Relaxed structures: Ni(111) on LaScO3(100) (orthorhombic perovskite structure)

The metal film is strained to fit the substrate, and the learned potential PET-MAD placed it. DFT then relaxed the substrate's upper half and the film's two nearest planes, with the rest of the film rigid.

The substrate's slab alone (24 La, 72 O and 24 Sc atoms), relaxed in r2SCAN+rVV10:
120
Lattice="-8.0714 0 0 0 -16.9937 0 0 0 29.3888" pbc="T T F"
O -7.952 -16.102 5.5
O -4.155 -16.102 5.501
O -7.952 -10.438 5.5
O -4.155 -10.438 5.501
O -7.952 -4.773 5.5
O -4.155 -4.773 5.501
O -6.054 -13.656 6.114
O -6.054 -7.992 6.114
O -6.054 -2.327 6.114
La -2.018 -16.884 6.211
La -2.018 -11.22 6.211
La -2.018 -5.555 6.211
Sc -7.97 -14.326 6.434
Sc -4.138 -14.326 6.433
Sc -7.97 -8.661 6.434
Sc -4.138 -8.661 6.433
Sc -7.97 -2.997 6.434
Sc -4.138 -2.997 6.433
O -2.018 -14.537 6.499
La -6.055 -11.359 6.536
O -2.018 -8.872 6.499
La -6.055 -5.694 6.536
O -2.018 -3.208 6.499
La -6.055 -0.03 6.536
O -3.653 -12.528 7.526
O -0.382 -12.528 7.526
O -3.653 -6.863 7.526
O -0.382 -6.863 7.526
O -3.653 -1.199 7.526
O -0.382 -1.199 7.526
O -7.659 -15.276 8.153
O -4.447 -15.275 8.154
O -7.659 -9.612 8.153
O -4.447 -9.61 8.154
O -7.659 -3.947 8.153
O -4.447 -3.946 8.154
La -2.019 -14.06 8.971
La -2.019 -8.396 8.971
La -2.019 -2.731 8.971
O -6.054 -11.895 9.076
O -6.054 -6.23 9.076
O -6.054 -0.566 9.076
Sc -8.049 -11.358 9.234
Sc -4.059 -11.358 9.233
Sc -8.049 -5.694 9.234
Sc -4.059 -5.694 9.233
Sc -8.049 -0.029 9.234
Sc -4.059 -0.029 9.233
O -2.018 -16.464 9.326
O -2.018 -10.8 9.326
O -2.018 -5.135 9.326
La -6.054 -14.22 9.602
La -6.054 -8.556 9.602
La -6.054 -2.891 9.602
O -3.618 -13.004 10.446
O -0.418 -13.004 10.446
O -3.618 -7.339 10.446
O -0.418 -7.339 10.446
O -3.618 -1.675 10.446
O -0.418 -1.675 10.446
O -7.654 -15.836 10.974
O -4.453 -15.836 10.974
O -7.654 -10.171 10.974
O -4.453 -10.171 10.974
O -7.654 -4.507 10.974
O -4.453 -4.507 10.974
La -2.019 -11.388 11.819
La -2.019 -5.723 11.819
La -2.019 -0.059 11.819
O -6.054 -13.632 12.096
O -6.054 -7.968 12.096
O -6.054 -2.303 12.096
Sc -4.013 -14.191 12.186
Sc -0.024 -14.191 12.186
Sc -4.013 -8.526 12.186
Sc -0.024 -8.526 12.186
Sc -4.013 -2.861 12.186
Sc -0.024 -2.862 12.186
O -2.019 -14.727 12.344
O -2.019 -9.062 12.344
O -2.019 -3.398 12.344
La -6.053 -16.892 12.449
La -6.053 -11.228 12.449
La -6.053 -5.563 12.449
O -3.626 -12.443 13.266
O -0.414 -12.445 13.267
O -3.626 -6.778 13.266
O -0.414 -6.78 13.267
O -3.626 -1.114 13.266
O -0.414 -1.115 13.267
O -7.69 -15.361 13.892
O -4.419 -15.361 13.892
O -7.69 -9.697 13.892
O -4.419 -9.696 13.892
O -7.69 -4.032 13.892
O -4.419 -4.032 13.892
La -2.018 -14.191 14.883
O -6.054 -11.704 14.921
La -2.018 -8.527 14.883
O -6.054 -6.039 14.921
La -2.018 -2.862 14.883
O -6.054 -0.374 14.921
Sc -3.935 -11.494 14.986
Sc -0.102 -11.494 14.986
Sc -3.935 -5.83 14.986
Sc -0.102 -5.83 14.986
Sc -3.935 -0.165 14.986
Sc -0.102 -0.165 14.986
La -6.054 -14.052 15.206
La -6.054 -8.388 15.206
La -6.054 -2.723 15.206
O -2.018 -16.489 15.306
O -2.018 -10.824 15.306
O -2.018 -5.16 15.306
O -3.917 -13.271 15.918
O -0.119 -13.271 15.918
O -3.917 -7.606 15.918
O -0.119 -7.606 15.918
O -3.917 -1.942 15.918
O -0.119 -1.942 15.918

The strained film alone (112 Ni atoms), relaxed in r2SCAN+rVV10:
112
Lattice="-8.0714 0 0 0 -16.9937 0 0 0 29.3888" pbc="T T F"
Ni -6.798 -16.667 18.111
Ni -2.762 -16.667 18.111
Ni -4.78 -15.453 18.111
Ni -0.745 -15.453 18.111
Ni -6.798 -14.239 18.111
Ni -2.762 -14.239 18.111
Ni -4.78 -13.025 18.111
Ni -0.745 -13.025 18.111
Ni -6.798 -11.811 18.111
Ni -2.762 -11.811 18.111
Ni -4.78 -10.598 18.111
Ni -0.745 -10.598 18.111
Ni -6.798 -9.384 18.111
Ni -2.762 -9.384 18.111
Ni -4.78 -8.17 18.111
Ni -0.745 -8.17 18.111
Ni -6.798 -6.956 18.111
Ni -2.762 -6.956 18.111
Ni -4.78 -5.742 18.111
Ni -0.745 -5.742 18.111
Ni -6.798 -4.528 18.111
Ni -2.762 -4.528 18.111
Ni -4.78 -3.315 18.111
Ni -0.745 -3.315 18.111
Ni -6.798 -2.101 18.111
Ni -2.762 -2.101 18.111
Ni -4.78 -0.887 18.111
Ni -0.745 -0.887 18.111
Ni -5.404 -16.668 20.128
Ni -1.368 -16.668 20.128
Ni -7.422 -15.454 20.128
Ni -3.386 -15.454 20.128
Ni -5.404 -14.24 20.128
Ni -1.368 -14.24 20.128
Ni -7.422 -13.026 20.128
Ni -3.386 -13.026 20.128
Ni -5.404 -11.812 20.128
Ni -1.368 -11.812 20.128
Ni -7.422 -10.598 20.128
Ni -3.386 -10.598 20.128
Ni -5.404 -9.385 20.128
Ni -1.368 -9.385 20.128
Ni -7.422 -8.171 20.128
Ni -3.386 -8.171 20.128
Ni -5.404 -6.957 20.128
Ni -1.368 -6.957 20.128
Ni -7.422 -5.743 20.128
Ni -3.386 -5.743 20.128
Ni -5.404 -4.529 20.128
Ni -1.368 -4.529 20.128
Ni -7.422 -3.315 20.128
Ni -3.386 -3.315 20.128
Ni -5.404 -2.102 20.128
Ni -1.368 -2.102 20.128
Ni -7.422 -0.888 20.128
Ni -3.386 -0.888 20.128
Ni -8.049 -16.668 22.146
Ni -4.013 -16.668 22.146
Ni -6.031 -15.454 22.146
Ni -1.995 -15.454 22.146
Ni -8.049 -14.24 22.146
Ni -4.013 -14.24 22.146
Ni -6.031 -13.026 22.146
Ni -1.995 -13.026 22.146
Ni -8.049 -11.813 22.146
Ni -4.013 -11.813 22.146
Ni -6.031 -10.599 22.146
Ni -1.995 -10.599 22.146
Ni -8.049 -9.385 22.146
Ni -4.013 -9.385 22.146
Ni -6.031 -8.171 22.146
Ni -1.995 -8.171 22.146
Ni -8.049 -6.957 22.146
Ni -4.013 -6.957 22.146
Ni -6.031 -5.743 22.146
Ni -1.995 -5.743 22.146
Ni -8.049 -4.53 22.146
Ni -4.013 -4.53 22.146
Ni -6.031 -3.316 22.146
Ni -1.995 -3.316 22.146
Ni -8.049 -2.102 22.146
Ni -4.013 -2.102 22.146
Ni -6.031 -0.888 22.146
Ni -1.995 -0.888 22.146
Ni -6.704 -16.668 24.147
Ni -2.668 -16.668 24.147
Ni -4.686 -15.454 24.147
Ni -0.65 -15.454 24.147
Ni -6.704 -14.24 24.147
Ni -2.668 -14.24 24.147
Ni -4.686 -13.026 24.147
Ni -0.65 -13.026 24.147
Ni -6.704 -11.813 24.147
Ni -2.668 -11.813 24.147
Ni -4.686 -10.599 24.147
Ni -0.65 -10.599 24.147
Ni -6.704 -9.385 24.147
Ni -2.668 -9.385 24.147
Ni -4.686 -8.171 24.147
Ni -0.65 -8.171 24.147
Ni -6.704 -6.957 24.147
Ni -2.668 -6.957 24.147
Ni -4.686 -5.743 24.147
Ni -0.65 -5.743 24.147
Ni -6.704 -4.53 24.147
Ni -2.668 -4.53 24.147
Ni -4.686 -3.316 24.147
Ni -0.65 -3.316 24.147
Ni -6.704 -2.102 24.147
Ni -2.668 -2.102 24.147
Ni -4.686 -0.888 24.147
Ni -0.65 -0.888 24.147
